Relaxed structures from a DFT study of interstitial Co in SiC (P63mc)

They can include metastable forms and reference structures, such as a clean host or a free molecule. Learned potentials proposed many of the starting structures, and made any amorphous part.

A periodic cell (C80CoSi80, charge -1), relaxed in HSE06:
161
Lattice="-6.1558 10.6622 0 7.6948 -2.6655 -10.0772 -12.3116 -5.3311 0" pbc="T T T"
Si -6.147 -5.336 -10.076
Si -0.009 -5.336 -10.073
Si -4.618 -2.664 -10.073
Si -1.538 -2.663 -10.073
Si 4.612 -2.666 -10.073
Si -9.233 0.011 -10.076
Si -6.155 -0.001 -10.072
Si -4.614 2.666 -10.072
Si -3.08 5.331 -10.076
Si -0.002 5.329 -10.074
Co -9.236 3.553 -8.8
C -6.172 -5.323 -8.192
C -7.693 -2.664 -8.189
C -4.619 -2.652 -8.185
C 1.533 -2.662 -8.189
C 4.596 -2.671 -8.187
C -1.536 -2.647 -8.186
C -9.233 -0.016 -8.192
C -6.145 -0.007 -8.184
C -3.076 0.001 -8.188
C 0.002 0.006 -8.191
C 3.075 0.001 -8.191
C -4.598 2.661 -8.183
C -1.535 2.66 -8.19
C 1.541 2.665 -8.191
C -6.141 5.341 -8.188
C -3.079 5.329 -8.187
C -0.014 5.317 -8.187
C -3.077 -5.225 -8.149
C -10.868 2.612 -8.149
C -7.602 2.615 -8.148
Si -6.153 -3.55 -7.56
Si -0.006 -3.548 -7.559
Si -7.69 -0.887 -7.56
Si -4.616 -0.888 -7.557
Si -1.536 -0.882 -7.561
Si 1.538 -0.887 -7.563
Si 4.614 -0.893 -7.563
Si -3.07 1.775 -7.558
Si 0.004 1.779 -7.562
Si 3.081 1.779 -7.563
Si -4.615 4.438 -7.558
Si -1.543 4.435 -7.559
Si 1.535 4.444 -7.563
Si -3.089 7.107 -7.559
Si -0.021 7.097 -7.551
Si -4.65 -6.202 -7.53
Si -3.078 -3.534 -7.55
Si -9.235 1.741 -7.53
Si -6.138 1.768 -7.549
Si -7.663 4.462 -7.528
C -7.693 -6.223 -5.669
C -9.232 -3.553 -5.67
C -6.154 -3.554 -5.663
C -3.079 -3.537 -5.652
C -10.774 -0.884 -5.669
C -7.694 -0.886 -5.663
C -4.616 -0.888 -5.66
C -1.539 -0.885 -5.668
C 1.539 -0.888 -5.67
C -12.328 1.768 -5.654
C -6.141 1.77 -5.651
C -3.074 1.776 -5.662
C 0.002 1.779 -5.67
C -4.618 4.441 -5.66
C -1.543 4.439 -5.663
C -6.16 7.109 -5.662
C -3.084 7.106 -5.663
C -9.234 1.775 -5.645
C -10.776 4.444 -5.645
C -7.692 4.445 -5.643
Si -6.157 -5.331 -5.035
Si -7.693 -2.664 -5.043
Si -4.616 -2.663 -5.035
Si -1.541 -2.661 -5.037
Si -9.234 0.001 -5.035
Si -6.153 -0.001 -5.035
Si -3.078 -0.001 -5.04
Si -0.002 0.001 -5.048
Si 3.082 -0.001 -5.049
Si -10.781 2.661 -5.045
Si -7.688 2.663 -5.044
Si -4.613 2.663 -5.035
Si -1.537 2.664 -5.042
Si 1.541 2.672 -5.049
Si -9.234 5.339 -5.044
Si -6.155 5.333 -5.033
Si -3.08 5.33 -5.039
Si -0.004 5.33 -5.038
Si -4.62 7.997 -5.043
Si -1.543 7.994 -5.038
C -9.229 -5.333 -3.17
C -10.772 -2.66 -3.17
C -7.694 -2.665 -3.156
C -12.312 -0.001 -3.15
C -3.08 -0.001 -3.152
C -0.005 -0.002 -3.17
C -13.853 2.666 -3.15
C -1.539 2.666 -3.156
C -4.617 7.997 -3.156
C -4.62 -2.665 -3.145
C -9.234 -0.001 -3.149
C -6.157 -0.002 -3.145
C -10.776 2.664 -3.149
C -7.692 2.665 -3.149
C -4.614 2.666 -3.146
C -12.313 5.332 -3.149
C -9.234 5.334 -3.149
C -6.153 5.334 -3.145
C -3.077 5.332 -3.15
C -7.695 7.998 -3.15
Si -10.773 -4.442 -2.544
Si -7.697 -4.441 -2.523
Si -12.311 -1.779 -2.524
Si -9.234 -1.779 -2.523
Si -6.159 -1.778 -2.514
Si -3.079 -1.777 -2.517
Si -13.849 0.89 -2.518
Si -10.774 0.888 -2.518
Si -7.696 0.889 -2.518
Si -4.617 0.888 -2.517
Si -1.538 0.889 -2.525
Si -15.391 3.556 -2.524
Si -12.313 3.554 -2.518
Si -9.235 3.554 -2.523
Si -6.155 3.555 -2.518
Si -3.075 3.554 -2.517
Si -10.773 6.219 -2.517
Si -7.696 6.221 -2.518
Si -4.615 6.223 -2.517
Si -6.155 8.887 -2.524
C -10.773 -4.442 -0.733
C -12.321 -1.767 -0.634
C -9.224 -1.766 -0.633
C -6.159 -1.778 -0.621
C -13.849 0.89 -0.624
C -10.773 0.889 -0.623
C -7.695 0.892 -0.624
C -4.622 0.888 -0.624
C -1.555 0.891 -0.634
C -15.385 3.542 -0.634
C -12.311 3.555 -0.623
C -9.234 3.553 -0.626
C -6.154 3.556 -0.624
C -3.075 3.554 -0.624
C -13.836 6.223 -0.632
C -10.77 6.219 -0.623
C -7.695 6.217 -0.624
C -4.615 6.223 -0.624
C -9.236 8.884 -0.623
C -6.161 8.872 -0.634
Si -10.773 -2.632 -0.023
Si -15.388 0.002 -0.001
Si -6.16 -0.001 0
Si -0.03 -0.017 -0.023
Si -10.774 2.665 0
Si -7.694 2.668 -0.003
Si -4.615 2.666 -0.002
Si -15.361 5.315 -0.022
Si -9.233 5.33 -0.001
Si -6.153 5.334 -0.002

A periodic cell (C80CoSi80, net moment 1 μB), relaxed in HSE06:
161
Lattice="-6.1558 10.6622 0 7.6948 -2.6655 -10.0772 -12.3116 -5.3311 0" pbc="T T T"
Si -0.002 -5.332 -10.076
Si -4.619 -2.659 -10.074
Si -1.537 -2.656 -10.074
Si 4.604 -2.667 -10.076
Si -4.606 2.665 -10.074
Co -9.231 3.574 -8.766
C -6.17 -5.324 -8.19
C -7.693 -2.668 -8.189
C 1.535 -2.661 -8.189
C 4.601 -2.667 -8.188
C -4.623 -2.647 -8.185
C -1.534 -2.644 -8.186
C -9.234 -0.029 -8.189
C -6.153 -0.002 -8.187
C -3.077 0.004 -8.188
C 0.002 0.006 -8.19
C 3.076 0.001 -8.191
C -10.84 2.593 -8.188
C -7.63 2.593 -8.187
C -4.603 2.666 -8.185
C -1.536 2.664 -8.189
C 1.539 2.661 -8.191
C -6.141 5.341 -8.187
C -3.077 5.331 -8.188
C -0.007 5.321 -8.189
C -3.078 -5.207 -8.15
Si -6.156 -3.546 -7.557
Si -0.001 -3.541 -7.556
Si -7.689 -0.895 -7.558
Si -4.619 -0.881 -7.556
Si -1.535 -0.876 -7.559
Si 1.538 -0.885 -7.561
Si 4.609 -0.891 -7.559
Si -3.07 1.778 -7.557
Si 0.003 1.778 -7.56
Si 3.079 1.777 -7.561
Si -4.609 4.441 -7.555
Si -1.541 4.438 -7.558
Si 1.533 4.434 -7.56
Si -3.087 7.108 -7.558
Si -0.025 7.096 -7.552
Si -4.65 -6.168 -7.513
Si -3.079 -3.506 -7.542
Si -9.235 1.704 -7.496
Si -6.133 1.769 -7.549
Si -7.662 4.5 -7.511
C -7.694 -6.221 -5.666
C -9.232 -3.553 -5.667
C -6.154 -3.553 -5.661
C -3.08 -3.537 -5.652
C -10.774 -0.886 -5.665
C -7.694 -0.887 -5.662
C -4.618 -0.886 -5.661
C -1.54 -0.884 -5.666
C 1.538 -0.888 -5.668
C -12.323 1.771 -5.659
C -6.145 1.774 -5.655
C -3.075 1.778 -5.662
C 0.001 1.779 -5.666
C -4.617 4.443 -5.659
C -1.541 4.441 -5.664
C -6.159 7.11 -5.662
C -3.082 7.107 -5.664
C -9.234 1.773 -5.633
C -10.778 4.444 -5.644
C -7.689 4.446 -5.642
Si -6.162 -5.328 -5.032
Si -7.694 -2.664 -5.042
Si -4.619 -2.659 -5.033
Si -1.54 -2.659 -5.036
Si -9.234 -0.008 -5.028
Si -6.154 0 -5.035
Si -3.079 0.001 -5.041
Si -0.002 0.001 -5.047
Si 3.08 -0.001 -5.047
Si -10.783 2.661 -5.036
Si -7.685 2.663 -5.035
Si -4.612 2.665 -5.034
Si -1.538 2.666 -5.043
Si 1.539 2.668 -5.045
Si -9.234 5.342 -5.037
Si -6.149 5.337 -5.028
Si -3.078 5.331 -5.039
Si -0.003 5.329 -5.039
Si -4.618 7.997 -5.045
Si -1.543 7.995 -5.039
C -9.23 -5.334 -3.163
C -10.772 -2.662 -3.16
C -7.694 -2.664 -3.155
C -12.312 -0.001 -3.151
C -3.082 -0.001 -3.153
C -0.005 -0.003 -3.163
C -13.85 2.664 -3.153
C -1.54 2.667 -3.156
C -7.697 7.996 -3.151
C -4.617 7.994 -3.159
C -4.62 -2.664 -3.145
C -9.234 -0.001 -3.145
C -6.157 0 -3.147
C -10.775 2.665 -3.147
C -7.693 2.666 -3.147
C -4.615 2.667 -3.147
C -12.311 5.331 -3.149
C -9.234 5.333 -3.149
C -6.153 5.333 -3.144
C -3.077 5.331 -3.15
Si -10.773 -4.444 -2.546
Si -7.692 -4.439 -2.53
Si -12.313 -1.777 -2.527
Si -9.232 -1.778 -2.524
Si -6.158 -1.776 -2.516
Si -3.079 -1.776 -2.519
Si -13.85 0.888 -2.52
Si -10.774 0.888 -2.517
Si -7.695 0.89 -2.516
Si -4.619 0.889 -2.519
Si -1.544 0.89 -2.533
Si -15.39 3.548 -2.532
Si -12.313 3.554 -2.518
Si -9.234 3.554 -2.52
Si -6.154 3.555 -2.517
Si -3.076 3.555 -2.518
Si -10.772 6.221 -2.517
Si -7.695 6.22 -2.518
Si -4.615 6.22 -2.518
Si -6.156 8.879 -2.531
C -10.774 -4.472 -0.705
C -12.322 -1.768 -0.633
C -9.223 -1.766 -0.631
C -6.158 -1.777 -0.621
C -13.849 0.887 -0.625
C -10.774 0.889 -0.622
C -7.695 0.893 -0.623
C -4.623 0.889 -0.625
C -1.564 0.895 -0.64
C -15.383 3.531 -0.642
C -12.312 3.555 -0.623
C -9.234 3.553 -0.625
C -6.154 3.555 -0.624
C -3.076 3.554 -0.624
C -13.827 6.228 -0.638
C -10.767 6.22 -0.623
C -7.696 6.214 -0.625
C -4.615 6.219 -0.624
C -9.236 8.885 -0.624
C -6.163 8.86 -0.641
Si -0.064 -0.033 -0.056
Si -15.326 5.299 -0.056
Si -10.772 -2.605 -0.024
Si -6.16 0.001 0
Si -13.847 2.659 0.001
Si -10.772 2.667 0.001
Si -7.694 2.669 -0.001
Si -4.617 2.666 -0.002
Si -1.537 2.664 -0.002
Si -9.232 5.328 -0.001
Si -6.155 5.331 -0.002
Si -3.076 5.33 -0.001
Si -10.774 7.996 0
Si -7.701 7.987 0
Si -4.617 7.995 -0.003

A periodic cell (C80CoSi80, charge +1, net moment 2 μB), relaxed in HSE06:
161
Lattice="-6.1558 10.6622 0 7.6948 -2.6655 -10.0772 -12.3116 -5.3311 0" pbc="T T T"
Si 3.078 0 -10.076
Si 1.538 2.665 -10.076
Si 0.002 5.332 -10.076
C -6.145 -5.319 -8.192
C -3.078 -5.328 -8.189
C -7.701 -2.669 -8.189
C -4.63 -2.661 -8.193
C 1.539 -2.658 -8.181
C -1.611 -2.627 -8.226
C 4.692 -2.622 -8.225
C -9.233 -0.001 -8.189
C -6.163 -0.014 -8.192
C -3.084 -0.003 -8.195
C -0.003 0 -8.187
C 3.08 0.001 -8.186
C -4.619 2.583 -8.226
C -10.755 2.67 -8.192
C -7.69 2.663 -8.188
C -1.54 2.663 -8.187
C 1.537 2.665 -8.188
C -6.163 5.327 -8.182
C -3.07 5.327 -8.181
C 0.004 5.333 -8.186
Si -4.614 -6.217 -7.558
Si -3.112 -3.554 -7.558
Si -6.161 -3.547 -7.558
Si -0.138 -3.476 -7.618
Si -7.7 -0.896 -7.558
Si -4.623 -0.891 -7.557
Si -1.553 -0.866 -7.558
Si 1.54 -0.877 -7.551
Si 4.635 -0.858 -7.558
Si -6.173 1.747 -7.557
Si -9.227 1.774 -7.558
Si -3.065 1.754 -7.558
Si 0.002 1.778 -7.556
Si 3.076 1.779 -7.556
Si -4.618 4.284 -7.618
Si -7.705 4.436 -7.551
Si -1.528 4.437 -7.552
Si 1.543 4.441 -7.557
Si 0.036 7.109 -7.558
Si -2.938 7.189 -7.619
Co -4.616 6.22 -6.751
C -7.691 -6.216 -5.665
C -9.233 -3.552 -5.662
C -6.157 -3.552 -5.663
C -3.083 -3.552 -5.664
C -10.77 -0.89 -5.663
C -7.695 -0.89 -5.663
C -4.618 -0.889 -5.663
C -1.542 -0.887 -5.664
C 1.54 -0.875 -5.66
C -12.306 1.779 -5.667
C -9.232 1.774 -5.664
C -6.156 1.771 -5.664
C -3.078 1.773 -5.665
C 0.001 1.777 -5.663
C -10.774 4.444 -5.664
C -7.707 4.435 -5.659
C -1.527 4.437 -5.661
C -4.618 4.408 -5.646
C -6.186 7.124 -5.645
C -3.048 7.125 -5.647
Si -9.228 -5.323 -5.037
Si -6.153 -5.327 -5.038
Si -7.695 -2.665 -5.039
Si -4.622 -2.664 -5.037
Si -1.557 -2.656 -5.029
Si -12.302 0.001 -5.04
Si -9.232 -0.002 -5.04
Si -6.158 -0.006 -5.038
Si -3.082 -0.002 -5.036
Si -0.004 0.006 -5.037
Si -4.618 2.645 -5.029
Si -13.832 2.676 -5.032
Si -10.766 2.668 -5.042
Si -7.698 2.656 -5.036
Si -1.536 2.66 -5.038
Si 1.54 2.666 -5.039
Si -9.242 5.333 -5.036
Si -6.197 5.307 -5
Si -3.038 5.308 -5.002
Si -4.616 8.043 -5.001
C -10.773 -2.666 -3.151
C -12.312 0.001 -3.154
C -9.234 0 -3.15
C 0.002 0 -3.152
C -13.848 2.666 -3.15
C -10.77 2.667 -3.156
C -1.539 2.667 -3.152
C -9.232 -5.331 -3.15
C -7.695 -2.666 -3.149
C -4.618 -2.665 -3.148
C -6.156 -0.002 -3.148
C -3.077 0 -3.148
C -7.694 2.664 -3.149
C -4.617 2.661 -3.145
C -12.311 5.331 -3.15
C -9.234 5.332 -3.149
C -6.159 5.329 -3.133
C -3.077 5.329 -3.135
C -7.698 7.998 -3.145
C -4.617 7.999 -3.134
Si -10.771 -4.441 -2.52
Si -7.694 -4.441 -2.521
Si -12.31 -1.776 -2.522
Si -9.234 -1.778 -2.523
Si -6.157 -1.778 -2.52
Si -3.081 -1.776 -2.517
Si -13.846 0.89 -2.516
Si -10.775 0.891 -2.53
Si -7.695 0.887 -2.521
Si -4.618 0.885 -2.517
Si -1.534 0.891 -2.525
Si -6.157 3.547 -2.511
Si -3.077 3.547 -2.513
Si -15.383 3.558 -2.513
Si -12.308 3.551 -2.527
Si -9.234 3.554 -2.52
Si -10.773 6.22 -2.52
Si -7.701 6.222 -2.511
Si -4.618 6.219 -2.511
Si -6.161 8.89 -2.512
C -10.768 -4.441 -0.626
C -12.309 -1.774 -0.628
C -9.234 -1.776 -0.625
C -6.156 -1.777 -0.621
C -13.855 0.886 -0.625
C -10.784 0.893 -0.64
C -7.697 0.888 -0.623
C -4.615 0.887 -0.621
C -1.525 0.896 -0.636
C -12.314 3.542 -0.638
C -15.389 3.554 -0.622
C -9.234 3.554 -0.625
C -6.156 3.552 -0.619
C -3.078 3.552 -0.622
C -13.849 6.219 -0.624
C -10.773 6.218 -0.623
C -7.697 6.221 -0.619
C -4.619 6.219 -0.622
C -9.233 8.887 -0.621
C -6.156 8.887 -0.621
Si -12.304 -5.329 -0.004
Si -13.846 -2.661 -0.004
Si -10.773 -2.665 -0.004
Si -7.694 -2.665 -0.007
Si -12.317 0.001 -0.006
Si -9.252 0.009 -0.036
Si -6.156 -0.002 -0.006
Si -3.058 0.011 -0.033
Si -13.853 2.66 -0.004
Si -10.774 2.664 -0.009
Si -7.696 2.666 0
Si -15.389 5.33 -0.001
Si -12.312 5.311 -0.035
Si -9.234 5.33 0
Si -3.081 5.329 0
Si -10.774 7.997 -0.006
Si -4.617 7.996 0.001

A periodic cell (C80CoSi80, net moment 1 μB), relaxed in HSE06:
161
Lattice="-6.1558 10.6622 0 7.6948 -2.6655 -10.0772 -12.3116 -5.3311 0" pbc="T T T"
C -6.152 -5.328 -8.196
C -3.079 -5.329 -8.196
C -7.695 -2.666 -8.196
C -4.618 -2.665 -8.196
C -1.555 -2.657 -8.217
C 4.636 -2.653 -8.214
C 1.539 -2.638 -8.223
C -9.232 -0.001 -8.196
C -6.157 -0.005 -8.196
C -3.079 -0.003 -8.199
C -0.005 0.003 -8.194
C 3.082 0.003 -8.192
C -4.618 2.633 -8.225
C -10.767 2.668 -8.195
C -7.693 2.664 -8.194
C -1.541 2.665 -8.191
C 1.539 2.666 -8.194
C -6.167 5.325 -8.213
C -3.068 5.326 -8.21
C 0.003 5.334 -8.19
Si -4.616 -6.217 -7.564
Si -6.155 -3.552 -7.566
Si -3.081 -3.552 -7.566
Si -0.018 -3.53 -7.593
Si -7.694 -0.891 -7.566
Si -4.617 -0.89 -7.565
Si -1.544 -0.888 -7.565
Si 1.539 -0.881 -7.573
Si 4.623 -0.883 -7.563
Si -9.231 1.776 -7.565
Si -6.157 1.768 -7.565
Si -3.078 1.769 -7.565
Si -0.002 1.778 -7.564
Si 3.079 1.779 -7.564
Si -7.697 4.443 -7.568
Si -4.618 4.392 -7.609
Si -1.537 4.444 -7.566
Si 1.541 4.443 -7.564
Si -3.058 7.135 -7.592
Si 0.006 7.113 -7.564
Co -4.614 6.141 -6.021
C -7.682 -6.204 -5.668
C -9.233 -3.551 -5.67
C -6.157 -3.548 -5.671
C -3.09 -3.549 -5.669
C -10.763 -0.891 -5.671
C -7.695 -0.894 -5.672
C -4.618 -0.889 -5.67
C -1.549 -0.881 -5.669
C 1.54 -0.864 -5.676
C -12.297 1.783 -5.669
C -9.233 1.77 -5.671
C -6.162 1.756 -5.669
C -3.074 1.762 -5.669
C 0.002 1.775 -5.67
C -4.62 4.308 -5.688
C -10.779 4.445 -5.67
C -7.732 4.424 -5.67
C -1.5 4.426 -5.669
C -6.244 7.162 -5.67
C -2.986 7.166 -5.67
Si -9.224 -5.323 -5.048
Si -6.153 -5.321 -5.047
Si -7.696 -2.666 -5.048
Si -4.623 -2.662 -5.047
Si -1.564 -2.648 -5.034
Si -12.29 0.005 -5.047
Si -9.23 -0.004 -5.049
Si -6.16 -0.012 -5.047
Si -3.08 -0.003 -5.046
Si -0.008 0.004 -5.048
Si -7.697 2.65 -5.047
Si -4.618 2.621 -5.035
Si -13.822 2.688 -5.035
Si -10.764 2.668 -5.048
Si -1.536 2.652 -5.046
Si 1.54 2.665 -5.048
Si -9.251 5.336 -5.046
Si -6.262 5.301 -4.968
Si -2.971 5.303 -4.968
Si -4.615 8.073 -5.002
C -9.233 -5.331 -3.159
C -10.774 -2.667 -3.159
C -7.696 -2.666 -3.159
C -4.618 -2.664 -3.157
C -12.307 0.002 -3.158
C -9.233 -0.001 -3.161
C -6.157 -0.003 -3.157
C -3.078 -0.001 -3.157
C 0 -0.001 -3.158
C -10.767 2.668 -3.16
C -7.694 2.663 -3.157
C -1.538 2.663 -3.157
C -12.31 5.333 -3.158
C -9.236 5.333 -3.155
C -13.842 2.67 -3.148
C -4.617 2.655 -3.146
C -6.171 5.323 -3.116
C -3.062 5.323 -3.117
C -7.701 8 -3.146
C -4.616 8.006 -3.138
Si -10.772 -4.442 -2.527
Si -7.694 -4.442 -2.529
Si -12.31 -1.777 -2.527
Si -9.235 -1.777 -2.531
Si -6.158 -1.778 -2.526
Si -3.081 -1.774 -2.522
Si -13.836 0.895 -2.511
Si -10.77 0.891 -2.53
Si -7.696 0.887 -2.53
Si -4.616 0.882 -2.523
Si -1.537 0.888 -2.527
Si -6.156 3.539 -2.511
Si -3.077 3.539 -2.512
Si -15.38 3.56 -2.517
Si -12.304 3.556 -2.527
Si -9.232 3.555 -2.526
Si -10.774 6.222 -2.527
Si -7.708 6.226 -2.508
Si -4.617 6.218 -2.529
Si -6.163 8.89 -2.516
C -10.77 -4.442 -0.632
C -12.311 -1.775 -0.632
C -9.237 -1.775 -0.64
C -6.157 -1.775 -0.633
C -13.847 0.889 -0.623
C -10.775 0.891 -0.639
C -7.699 0.891 -0.64
C -4.612 0.888 -0.634
C -1.532 0.891 -0.636
C -12.309 3.548 -0.639
C -6.156 3.549 -0.621
C -3.077 3.55 -0.623
C -15.386 3.555 -0.626
C -9.233 3.556 -0.631
C -13.85 6.217 -0.637
C -10.773 6.219 -0.635
C -7.699 6.223 -0.619
C -4.617 6.219 -0.633
C -9.232 8.889 -0.632
C -6.156 8.887 -0.625
Si -10.772 -2.664 -0.009
Si -7.699 -2.666 -0.019
Si -12.309 0.001 -0.007
Si -9.24 0.003 -0.021
Si -6.157 0.009 -0.022
Si -3.07 0.005 -0.016
Si 0.003 0.002 -0.006
Si -13.847 2.665 -0.005
Si -10.772 2.665 -0.01
Si -7.698 2.664 -0.005
Si -4.615 2.662 -0.002
Si -1.535 2.666 -0.006
Si -15.387 5.332 -0.006
Si -12.311 5.321 -0.024
Si -9.237 5.332 -0.003
Si -6.157 5.331 -0.005
Si -3.077 5.33 -0.007
Si -10.77 7.998 -0.015
Si -7.696 8 -0.001
Si -4.616 7.996 -0.007

A periodic cell (C80CoSi80, charge +1, net moment 2 μB), relaxed in HSE06:
161
Lattice="-6.1558 10.6622 0 7.6948 -2.6655 -10.0772 -12.3116 -5.3311 0" pbc="T T T"
Si -4.623 -2.646 -10.076
Si -1.529 -2.64 -10.075
Si -6.141 -0.015 -10.075
Si -3.074 0.001 -10.076
Si -4.589 2.662 -10.074
Si -3.079 5.329 -10.076
Co -9.235 3.553 -8.997
C -6.172 -5.323 -8.193
C -7.695 -2.666 -8.19
C -4.618 -2.661 -8.187
C -1.537 -2.658 -8.187
C 1.538 -2.662 -8.189
C 4.608 -2.668 -8.188
C -9.234 -0.018 -8.193
C -6.152 -0.003 -8.187
C -3.077 0 -8.188
C 0.001 0.002 -8.189
C 3.075 0.001 -8.19
C -4.609 2.664 -8.185
C -1.537 2.663 -8.188
C 1.539 2.663 -8.19
C -6.139 5.341 -8.19
C -3.075 5.331 -8.188
C -0.005 5.325 -8.188
C -3.077 -5.268 -8.149
C -10.829 2.633 -8.15
C -7.638 2.635 -8.148
Si -6.159 -3.545 -7.556
Si 0.004 -3.542 -7.554
Si -7.688 -0.896 -7.555
Si -4.614 -0.887 -7.554
Si -1.537 -0.882 -7.558
Si 1.537 -0.886 -7.56
Si 4.604 -0.891 -7.559
Si -3.071 1.775 -7.555
Si 0.001 1.776 -7.56
Si 3.077 1.777 -7.56
Si -4.604 4.44 -7.553
Si -1.542 4.436 -7.556
Si 1.531 4.433 -7.558
Si -3.085 7.107 -7.556
Si -4.679 -6.184 -7.503
Si -3.078 -3.522 -7.536
Si -9.234 1.706 -7.502
Si -6.127 1.762 -7.534
Si -7.632 4.479 -7.5
Si -0.029 7.091 -7.539
C -7.692 -6.222 -5.666
C -9.232 -3.553 -5.667
C -6.155 -3.554 -5.662
C -3.079 -3.544 -5.652
C -10.773 -0.885 -5.666
C -7.694 -0.887 -5.662
C -4.618 -0.889 -5.661
C -1.541 -0.888 -5.666
C 1.539 -0.889 -5.666
C -12.32 1.772 -5.654
C -3.076 1.776 -5.662
C 0.001 1.778 -5.666
C -4.616 4.442 -5.659
C -1.54 4.441 -5.663
C -6.158 7.109 -5.661
C -3.08 7.107 -5.663
C -9.233 1.774 -5.64
C -6.146 1.772 -5.649
C -10.775 4.444 -5.641
C -7.69 4.446 -5.638
Si -0.004 -0.001 -5.053
Si 3.081 -0.002 -5.053
Si 1.539 2.669 -5.052
Si -6.163 -5.327 -5.03
Si -7.694 -2.665 -5.043
Si -4.619 -2.662 -5.032
Si -1.539 -2.662 -5.037
Si -9.233 -0.008 -5.03
Si -6.153 -0.003 -5.032
Si -3.08 -0.001 -5.042
Si -10.781 2.66 -5.031
Si -7.685 2.662 -5.028
Si -4.61 2.665 -5.032
Si -1.539 2.665 -5.044
Si -9.233 5.341 -5.029
Si -6.145 5.337 -5.025
Si -3.077 5.331 -5.038
Si -0.003 5.328 -5.038
Si -4.617 7.997 -5.044
Si -1.543 7.995 -5.038
C -9.226 -5.335 -3.162
C -10.772 -2.657 -3.162
C -7.692 -2.664 -3.154
C -12.311 0.002 -3.152
C -3.083 -0.002 -3.154
C -0.008 -0.004 -3.162
C -13.848 2.665 -3.152
C -1.541 2.667 -3.155
C -7.698 7.994 -3.151
C -4.617 7.995 -3.154
C -4.619 -2.666 -3.146
C -9.233 0.003 -3.148
C -6.157 -0.001 -3.146
C -10.773 2.665 -3.147
C -7.693 2.667 -3.146
C -4.615 2.666 -3.146
C -12.309 5.331 -3.148
C -9.233 5.331 -3.147
C -6.153 5.333 -3.143
C -3.077 5.331 -3.149
Si -10.773 -4.443 -2.587
Si -7.686 -4.439 -2.535
Si -12.318 -1.771 -2.537
Si -9.227 -1.771 -2.535
Si -6.155 -1.776 -2.517
Si -3.08 -1.778 -2.521
Si -13.85 0.888 -2.522
Si -10.773 0.889 -2.519
Si -7.693 0.891 -2.517
Si -4.62 0.889 -2.519
Si -1.55 0.89 -2.539
Si -15.387 3.546 -2.537
Si -12.311 3.553 -2.519
Si -9.233 3.554 -2.517
Si -6.153 3.555 -2.516
Si -3.079 3.555 -2.519
Si -10.77 6.22 -2.517
Si -7.694 6.218 -2.517
Si -4.614 6.219 -2.518
Si -6.159 8.876 -2.537
C -10.772 -4.442 -0.732
C -12.333 -1.751 -0.64
C -6.156 -1.777 -0.622
C -9.21 -1.748 -0.639
C -13.852 0.888 -0.626
C -10.773 0.891 -0.623
C -7.691 0.898 -0.624
C -4.628 0.89 -0.625
C -1.577 0.893 -0.641
C -15.377 3.523 -0.64
C -12.309 3.553 -0.623
C -9.233 3.552 -0.624
C -6.153 3.557 -0.623
C -3.078 3.554 -0.624
C -13.813 6.226 -0.639
C -10.762 6.22 -0.623
C -7.696 6.21 -0.624
C -4.615 6.22 -0.624
C -9.237 8.883 -0.625
C -6.17 8.85 -0.64
Si -7.688 -2.662 0
Si -10.771 -2.513 -0.037
Si -0.135 -0.077 -0.038
Si -6.161 0.002 0
Si -3.106 -0.005 0
Si -7.691 2.672 0
Si -4.62 2.666 -0.001
Si -1.545 2.668 -0.004
Si -15.256 5.256 -0.036
Si -9.23 5.325 0.001
Si -6.154 5.33 -0.001
Si -3.078 5.331 -0.001
Si -7.712 7.975 0
Si -4.617 7.991 -0.003
